Relaxed structures: amorphous Ta68Al16Zr16 oxide

A learned potential made each cell by melting and quenching, and DFT then relaxed it at 0 K.

A cell of the glass, with its volume free (Al5O70Ta21Zr5), relaxed in r2SCAN+rVV10:
101
Lattice="11.097 0 0 0 11.097 0 0 0 11.097" pbc="T T T"
O 0.91 1.557 0.034
Ta 4.451 5.246 0.016
O 0.722 5.684 0.03
O 6.482 5.739 0.284
O 3.157 6.459 0.378
O 3.763 1.191 0.772
O 8.061 2.266 0.758
O 10.352 10.332 0.817
O 1.016 8.255 1.346
Al 1.654 6.6 1.365
O 6.238 0.078 1.502
Ta 1.988 1.381 1.633
O 9.958 4.012 1.628
O 7.999 6.964 1.88
O 4.704 5.221 2.043
O 9.959 1.327 2.066
O 3.705 9.878 2.204
Al 4.654 0.212 2.3
O 1.211 10.972 2.389
O 1.387 2.823 2.536
Ta 8.647 2.91 2.495
O 7.304 4.209 2.516
Ta 6.464 5.986 2.503
O 1.234 5.382 2.632
Ta 10.315 10.596 2.714
Al 0.168 4.045 2.809
O 5.518 7.728 2.858
O 2.715 7.187 3.03
O 3.434 1.308 3.136
Zr 2.244 9.107 3.156
O 8.462 10.235 3.182
O 5.532 0.453 3.939
O 8.052 1.694 3.914
Zr 2.978 5.308 3.898
O 10.066 3.321 3.952
O 11.066 9.389 4.027
O 4.347 3.734 4.19
O 10.571 0.675 4.448
O 6.636 6.124 4.39
Ta 7.29 10.946 4.468
Ta 4.287 2.013 4.74
Ta 5.485 7.703 4.716
O 3.929 8.895 4.931
O 2.088 10.462 4.948
O 1.732 4.365 5.144
O 6.75 9.202 5.139
O 4.079 6.354 5.296
Ta 9.549 2.207 5.497
Ta 0.297 10.534 5.798
O 8.261 0.329 5.99
O 8.029 3.262 5.977
O 5.658 1.817 6.14
O 3.093 1.936 6.142
O 0.479 6.366 6.186
O 1.139 8.666 6.345
O 10.623 3.458 6.404
Ta 3.023 9.476 6.551
O 10.437 0.993 6.833
O 5.897 7.355 6.777
O 9.021 7.377 6.79
Ta 0.911 4.679 6.889
O 5.538 4.679 6.857
O 10.08 9.645 6.983
O 4.265 10.696 7.215
Ta 6.657 3.246 7.281
Ta 4.294 6.099 7.443
Ta 10.868 7.736 7.413
O 1.594 10.816 7.352
Al 4.165 1.346 7.465
O 2.752 5.113 7.461
O 3.461 7.902 7.523
Ta 7.476 8.036 7.538
Ta 8.908 0.165 8
O 7.917 1.674 8.1
O 7.574 9.831 8.112
O 10.699 5.846 8.32
O 5.218 2.438 8.466
O 0.908 3.775 8.733
O 7.396 4.157 8.755
O 3.074 1.495 8.964
O 7.502 7.199 9.123
O 0.191 8.301 9.117
O 10.42 0.414 9.247
Zr 1.366 0.407 9.271
O 4.731 5.856 9.276
Ta 10.856 4.767 9.882
O 5.315 0.322 9.995
O 9.714 3.154 10.148
O 8.263 0.132 10.24
Ta 4.408 2.165 10.267
O 1.573 10.045 10.417
O 9.033 5.597 10.561
Zr 7.738 4.006 10.653
O 3.323 3.702 10.785
O 5.781 3.308 10.909
Ta 6.646 10.565 10.916
O 9.632 8.191 11
O 6.727 8.715 11.043
Al 0.223 8.939 10.955
Zr 9.82 1.284 11.09
Ta 8.099 7.265 11.08

A cell of the glass, with its volume free (Al5O70Ta21Zr5), relaxed in r2SCAN+rVV10:
101
Lattice="10.791 0 0 0 10.791 0 0 0 10.791" pbc="T T T"
O 3.434 5.44 0.301
Ta 4.443 1.08 0.358
O 7.891 2.258 0.496
O 5.368 7.464 0.503
O 8.438 8.688 0.739
Zr 7.663 10.724 0.779
O 1.198 4.929 0.934
O 4.881 3.609 1.103
Ta 8.078 6.924 1.055
O 9.653 5.99 1.33
Ta 2.88 3.704 1.418
O 6.979 5.019 1.416
Ta 0.452 9.388 1.357
O 9.508 0.3 1.573
Zr 5.013 5.85 1.612
O 5.943 1.226 1.729
O 9.95 3.29 1.688
O 4.271 9.876 1.654
O 2.066 8.681 1.841
O 1.224 0.354 1.926
Ta 6.675 3.116 1.872
O 3.468 1.77 2.14
Al 9.524 1.746 2.57
Ta 10.729 4.895 2.628
O 6.942 7.221 2.636
O 1.526 3.209 2.734
O 10.328 8.559 2.725
O 7.198 9.964 2.677
O 3.522 4.876 2.83
O 4.188 7.232 2.919
Al 3.495 8.978 3.02
O 7.999 2.385 3.167
O 1.282 6.049 3.398
Ta 1.777 1.334 3.483
O 5.773 3.148 3.548
Zr 4.947 0.823 3.697
O 9.466 6.036 3.755
O 10.622 1.486 3.896
Ta 6.789 8.645 3.899
O 2.876 10.508 3.908
O 5.071 9.501 4.142
Ta 2.988 6.26 4.237
O 10.551 3.979 4.359
O 2.635 8.157 4.463
O 3.451 2.115 4.623
O 7.354 4.982 4.624
Zr 10.202 7.938 4.634
Al 7.015 2.684 4.859
O 8.419 8.709 4.863
O 6.337 1.051 4.97
O 4.407 5.305 5.147
Ta 9.154 4.919 5.393
O 6.16 7.359 5.426
O 0.575 9.275 5.405
O 1.425 0.942 5.504
O 8.633 2.966 5.588
Ta 2.403 9.626 5.89
Zr 10.539 2.205 5.972
Ta 6.048 5.367 5.998
O 2.207 6.069 6.037
O 10.435 6.347 6.064
O 1.634 3.457 6.356
O 6.213 3.511 6.404
O 3.627 0.2 6.541
Ta 2.981 2.014 6.524
O 3.792 8.415 6.579
O 9.629 0.793 7.006
O 10.218 4.096 7.044
O 8.044 5.581 6.98
O 6.922 9.447 7.074
Ta 1.019 5.222 7.182
Ta 5.508 8.185 7.207
O 4.171 2.843 7.607
O 5.735 6.318 7.708
O 1.631 9.387 7.71
O 6.993 1.368 7.823
Ta 8.151 10.733 7.851
O 9.542 8.997 8.044
O 1.687 1.453 8.056
Al 5.823 2.628 8.178
O 0.612 6.777 8.527
Ta 7.839 5.205 8.842
Ta 0.33 8.687 8.839
O 1.93 4.883 8.884
O 5.069 8.721 8.934
O 6.516 4.016 9.062
O 9.231 4.345 9.697
O 8.385 10.729 9.67
Ta 1.479 1.112 9.823
O 5.187 1.944 9.77
O 7.637 6.652 9.994
O 2.875 7.73 10.037
O 10.723 2.05 10.136
O 0.514 10.18 10.171
O 3.132 10.684 10.247
Ta 1.762 6.219 10.268
O 5.737 10.375 10.619
O 2.653 2.401 10.689
Ta 4.346 8.918 10.67
Al 9.432 2.994 10.786
O 0.403 7.772 10.753

A cell of the glass, with its volume free (Al5O70Ta21Zr5), relaxed in r2SCAN+rVV10:
101
Lattice="10.8316 0 0 0 10.8316 0 0 0 10.8316" pbc="T T T"
O 1.527 4.759 0.038
Ta 6.735 0.517 0.085
O 0.318 1.981 0.131
Ta 8.778 5.98 0.236
O 9.741 4.278 0.445
O 7.901 7.722 0.38
O 8.52 1.217 0.466
O 4.913 10.666 0.623
O 5.123 8.088 0.722
O 7.301 4.734 0.97
Ta 0.52 3.558 1.108
O 2.807 7.369 1.141
Ta 4.424 6.28 1.353
O 4.972 4.08 1.462
O 0.23 8.468 1.733
O 3 9.921 1.811
O 9.245 10.109 1.802
O 6.737 0.182 2.011
O 9.404 6.497 2.04
O 2.018 2.723 2.085
Ta 8.825 0.984 2.524
Al 3.627 3.38 2.528
Ta 9.111 8.346 2.483
Ta 1.819 8.446 2.538
O 4.336 1.725 2.608
Ta 4.781 10.806 2.605
O 7.599 2.526 2.715
O 3.28 5.286 2.66
O 5.817 6.303 2.658
Ta 6.722 4.155 2.756
O 7.288 8.333 2.897
O 10.517 1.691 2.963
O 0.11 4.144 3.003
O 4.583 8.926 3.507
O 8.093 5.003 3.655
O 1.439 6.891 3.78
Ta 1.184 2.555 4.095
Ta 5.901 7.759 4.077
O 1.456 9.399 4.117
O 8.403 0.312 4.204
O 2.923 3.421 4.214
O 9.594 8.562 4.314
O 5.58 0.268 4.399
O 5.647 4.182 4.36
Zr 9.81 4.981 4.583
O 2.129 0.992 4.676
Zr 2.731 5.447 4.671
O 4.528 6.595 4.921
O 0.929 4.293 5.35
O 6.882 8.928 5.317
Ta 7.038 0.124 5.537
O 7.094 6.606 5.507
Zr 0.718 8.132 5.463
O 9.831 6.622 5.658
O 0.293 1.972 5.841
Ta 5.734 5.247 6.037
O 7.337 1.866 6.206
O 9.346 3.834 6.204
O 2.191 6.866 6.211
Ta 8.48 8.049 6.277
O 3.898 4.573 6.366
Ta 1.829 0.899 6.612
O 8.583 10.048 6.607
O 1.439 9.769 6.762
O 3.648 0.896 6.883
O 4.003 8.859 6.904
Al 0.261 3.471 6.96
O 6.908 4.252 7.009
O 10.29 8.353 7.204
O 6.219 10.531 7.329
O 1.963 2.82 7.505
Ta 8.17 2.864 7.555
O 5.283 6.447 7.603
Al 4.509 10.393 7.591
Ta 3.539 7.225 7.651
Al 3.35 3.875 7.904
O 0.228 4.933 8.022
O 7.631 8.133 7.985
O 10.012 2.584 8.208
Al 7.801 10.06 8.281
O 0.79 0.499 8.431
O 2.835 5.438 8.602
O 1.596 7.599 8.568
Ta 0.565 9.382 8.583
O 8.02 1.026 8.713
O 4.768 3.617 8.913
O 3.974 10.466 9.24
O 7.625 3.445 9.276
Ta 1.034 5.868 9.32
O 9.672 9.892 9.268
O 4.095 7.941 9.376
Zr 9.951 1.145 9.627
O 7.437 5.84 9.599
Zr 6.38 7.564 9.819
O 6.834 9.77 9.808
O 10.303 6.676 10.094
Ta 6.072 4.031 10.191
O 1.697 9.468 10.188
O 5.113 5.802 10.473
Ta 3.582 9.348 10.68
O 5.948 2.177 10.754

A cell of the glass, with its volume free (Al5O70Ta21Zr5), relaxed in r2SCAN+rVV10:
101
Lattice="11.0395 0 0 0 11.0395 0 0 0 11.0395" pbc="T T T"
O 1.353 4.938 0.02
O 10.644 2.636 0.273
O 7.412 7.209 0.252
Zr 7.87 5.118 0.503
O 3.471 8.587 0.499
Ta 2.687 6.914 0.622
Al 0.052 4.167 0.935
O 9.405 9.134 0.86
O 6.286 9.377 0.88
O 9.669 5.102 1.119
O 3.674 3.618 1.286
O 7.196 1.1 1.41
O 4.582 6.506 1.441
O 0.781 9.831 1.521
O 6.726 3.605 1.715
Ta 5.098 4.71 1.861
Ta 6.432 7.72 1.979
O 6.845 5.871 2.304
O 2.021 6.453 2.323
O 1.898 1.363 2.371
O 0.801 4.04 2.507
O 10.522 7.197 2.675
Ta 9.764 8.911 2.827
O 7.907 8.367 2.939
Ta 7.023 2.084 2.952
Zr 2.606 3.118 3.016
O 9.843 10.9 2.971
O 5.16 8.48 3.142
Ta 1.3 10.805 3.195
O 5.232 1.99 3.422
O 8.973 2.623 3.479
Ta 0.547 5.795 3.513
O 4.451 4.496 3.604
O 2.889 10.213 3.908
O 0.395 9.167 3.977
O 10.023 5.07 4.246
O 7.616 0.747 4.386
Ta 9.639 1.092 4.451
O 1.983 4.686 4.5
O 0.507 0.757 4.632
O 6.83 3.493 4.653
O 3.189 2.415 4.828
Zr 4.395 9.214 4.752
O 9.319 8.693 4.893
O 0.995 6.821 5.123
Ta 4.89 3.101 5.193
Zr 8.705 4.096 5.291
O 3.69 7.353 5.293
O 5.543 10.74 5.254
O 7.793 6.035 5.37
Al 0.05 8.308 5.547
O 10.122 2.555 5.789
Ta 2.832 5.827 5.781
O 6.203 8.293 5.87
Ta 8.036 7.7 5.96
O 9.146 0.259 6.231
O 4.276 4.622 6.224
Ta 6.863 0.593 6.273
O 5.437 1.889 6.521
O 1.111 9.269 6.572
O 9.948 7.387 6.78
Al 10.199 1.399 7.148
O 7.793 2.339 7.063
O 3.883 9.294 7.248
O 9.132 4.753 7.299
O 2.257 5.822 7.544
O 6.746 10.271 7.53
Ta 5.541 8.559 7.747
O 0.661 0.679 7.821
Ta 2.011 10.305 7.8
O 7.693 7.715 7.92
O 3.399 0.68 8.132
O 5.098 6.752 8.149
O 6.397 4.252 8.209
Ta 8.184 3.548 8.486
Ta 9.549 6.679 8.54
O 9.718 2.156 8.665
O 0.916 3.336 8.723
O 0.149 6.01 8.95
O 3.575 3.694 9.063
Ta 4.96 5.061 9.09
Ta 1.757 4.888 9.191
O 1.557 9.547 9.38
O 8.473 5.428 9.536
O 9.721 8.308 9.59
O 5.687 9.043 9.582
Ta 3.861 1.576 9.688
Ta 0.277 1.758 9.864
O 5.69 1.985 9.887
O 3.324 6.047 10.011
O 7.808 11.036 10.101
O 10.743 0.001 10.283
O 2.083 1.757 10.416
O 7.972 3.112 10.385
Zr 7.781 9.143 10.356
Al 7.173 1.513 10.736
O 4.12 0.124 10.814
O 5.736 4.963 10.758
Ta 0.095 9.263 10.876
O 1.021 7.611 11.029
Al 4.771 9.606 11.035

A cell of the glass, with its volume free (Al5O70Ta21Zr5), relaxed in r2SCAN+rVV10:
101
Lattice="10.9336 0 0 0 10.9336 0 0 0 10.9336" pbc="T T T"
Ta 6.492 5.062 0.112
Ta 9.839 3.475 0.156
O 5.401 3.484 0.544
Al 2.473 2.236 0.709
O 2.664 6.458 0.741
O 5.633 6.582 0.704
O 1.034 1.25 0.852
O 6.648 1.323 0.869
O 9.296 7.547 0.898
O 7.339 9.405 0.923
O 9.481 10.903 0.856
O 3.375 9.224 1.311
O 2.217 3.76 1.459
O 7.738 5.397 1.488
O 0.591 9.074 1.47
O 3.741 1.337 1.55
Al 5.312 2.141 1.692
Zr 7.332 7.43 1.712
Al 7.076 10.873 1.836
Ta 0.207 0.071 1.998
O 10.252 3.505 2.005
O 0.415 6.319 2.163
Ta 2.291 5.449 2.272
Ta 10.44 7.859 2.591
Ta 3.626 10.431 2.632
O 5.553 10.926 2.745
O 4.251 5.113 3.01
O 1.858 10.903 3.018
O 10.414 1.359 3.295
O 5.662 2.619 3.314
O 8.634 7.872 3.273
O 7.849 0.294 3.385
O 2.694 6.968 3.453
O 6.179 7.596 3.478
O 10.443 9.899 3.634
Ta 10.728 3.341 3.943
O 1.319 4.634 3.858
O 4.016 9.012 3.894
Ta 4.477 6.852 4.027
Al 5.037 3.943 4.32
O 0.11 7.634 4.551
Ta 9.206 0.524 4.701
Zr 5.974 0.957 4.653
O 9.023 2.699 4.738
O 4.025 0.47 4.779
O 1.024 2.466 4.981
O 3.456 3.491 4.96
O 5.38 5.478 5.21
Zr 7.497 8.238 5.26
O 8.917 9.635 5.479
O 5.956 9.852 5.476
O 10.626 4.619 5.584
O 8.8 6.663 5.573
Ta 0.227 9.373 5.565
O 6.062 3.017 5.698
O 3.964 7.535 5.743
O 2.049 9.646 5.687
Ta 1.983 4.093 5.836
Ta 4.02 9.683 5.802
O 7.714 1.012 5.868
O 10.644 0.326 6.167
Ta 10.457 6.422 6.277
O 1.649 6.056 6.473
Ta 8.064 2.938 6.569
O 7.459 4.683 6.96
O 10.9 8.279 7.005
O 3.584 4.861 7.075
O 7.027 7.893 7.066
O 9.821 2.659 7.245
Ta 5.541 4.462 7.344
O 4.07 0.149 7.381
O 1.854 2.931 7.373
Ta 3.316 6.764 7.501
O 3.936 8.735 7.608
O 4.691 2.775 7.833
Ta 10.799 1.276 8.149
O 7.347 2.217 8.112
O 9.947 6.133 8.1
O 5.212 6.339 8.073
O 1.579 0.578 8.297
Ta 3.145 1.795 8.323
Al 6.663 7.441 8.688
O 9.849 10.853 8.966
O 2.55 7.078 9.111
Ta 4.48 9.954 9.051
O 6.046 4.238 9.215
O 8.48 8.451 9.313
O 7.246 0.183 9.611
O 5.74 8.691 9.551
O 4.682 0.865 9.662
Zr 6.323 2.13 9.814
O 10.653 2.402 9.761
O 7.563 6.278 9.793
Ta 9.639 6.886 9.83
O 2.883 9.685 9.862
O 2.761 2.522 9.956
O 0.192 7.948 9.994
Ta 8.57 10.099 10.241
O 10.229 5.195 10.605
O 8.041 3.342 10.704
Zr 2.037 8.148 10.878

A cell of the glass, with its volume free (Al5O70Ta21Zr5), relaxed in r2SCAN+rVV10:
101
Lattice="10.9967 0 0 0 10.9967 0 0 0 10.9967" pbc="T T T"
O 10.648 2.042 0.094
O 4.167 2.353 0.22
O 1.493 3.578 0.239
O 4.49 6.57 0.155
Ta 6.32 7.179 0.198
O 7.909 0.766 0.272
O 6.802 8.929 0.259
Ta 9.759 0.282 0.406
O 0.321 10.016 0.578
Ta 3.66 10.871 0.691
O 5.522 0.285 0.815
O 7.816 6.171 0.798
O 3.819 9.033 0.757
Al 7.039 10.367 1.249
O 2.668 5.564 1.35
O 6.967 3.018 1.412
Al 0.374 8.46 1.537
O 10.095 4.586 1.706
O 8.841 10.029 1.675
Ta 0.296 3.095 1.831
O 4.777 4.345 1.885
Ta 3.599 7.217 1.875
O 5.566 7.348 2.186
O 2.553 10.925 2.202
O 10.361 1.354 2.322
O 10.068 7.439 2.258
O 1.963 8.208 2.299
Ta 8.889 5.95 2.356
O 1.912 3.29 2.693
Al 3.229 4.448 2.869
O 6.306 9.924 2.909
Ta 6.131 3.466 3.022
O 0.221 9.575 3.108
O 5.62 1.577 3.228
O 7.23 5.098 3.214
O 7.823 7.652 3.331
O 3.272 6.072 3.546
Zr 9.291 9.129 3.577
O 8.009 2.528 3.754
O 3.964 8.403 3.779
Ta 2.09 9.742 3.764
O 10.71 3.27 3.894
O 4.22 3.551 4.044
Ta 6.056 8.043 4.038
Ta 9.478 1.581 4.068
O 9.341 5.591 4.247
Ta 5.392 0.067 4.283
O 8.712 10.886 4.311
O 3.607 10.801 4.479
O 1.145 0.284 4.728
O 5.434 6.444 4.804
O 1.038 5.965 4.903
O 6.311 3.712 5.19
Ta 10.765 4.689 5.298
O 10.074 8.395 5.262
O 1.833 8.47 5.318
Zr 7.507 5.355 5.375
Zr 3.306 6.851 5.416
O 6.023 9.529 5.364
O 5.533 1.17 5.909
O 10.171 1.638 5.917
Ta 4.575 3.057 5.904
O 7.419 7.403 5.893
O 2.967 2.014 5.958
Ta 1.194 1.457 6.182
O 8.89 3.884 6.186
O 3.448 4.777 6.238
O 0.92 3.577 6.413
Ta 0.223 7.542 6.415
O 10.202 5.978 6.685
O 4.546 7.552 6.992
O 7.808 0.898 7.077
O 1.91 6.638 7.207
O 6.702 5.496 7.333
Ta 8.815 2.396 7.423
Ta 6.31 7.509 7.473
O 1.402 0.289 7.568
Ta 6.032 10.994 7.566
O 5.114 3.304 7.657
O 4.212 10.529 7.66
Ta 2.207 4.827 7.769
O 10.596 8.307 8.012
O 6.763 9.298 7.994
O 10.324 2.13 8.502
Al 6.294 4.264 8.527
Al 2.722 10.588 8.518
O 2.173 2.827 8.568
O 7.718 3.215 8.708
O 0.499 4.771 8.884
O 6.038 0.926 9.117
O 3.353 5.152 9.128
O 1.947 9.125 9.093
O 6.486 6.962 9.33
Ta 0.657 3.064 9.568
Ta 0.221 9.017 9.688
O 9.865 10.495 9.682
O 2.821 0.323 10.103
O 5.726 4.162 10.178
Zr 6.145 2.132 10.803
O 0.257 7.633 10.9
Zr 3.786 4.356 10.989
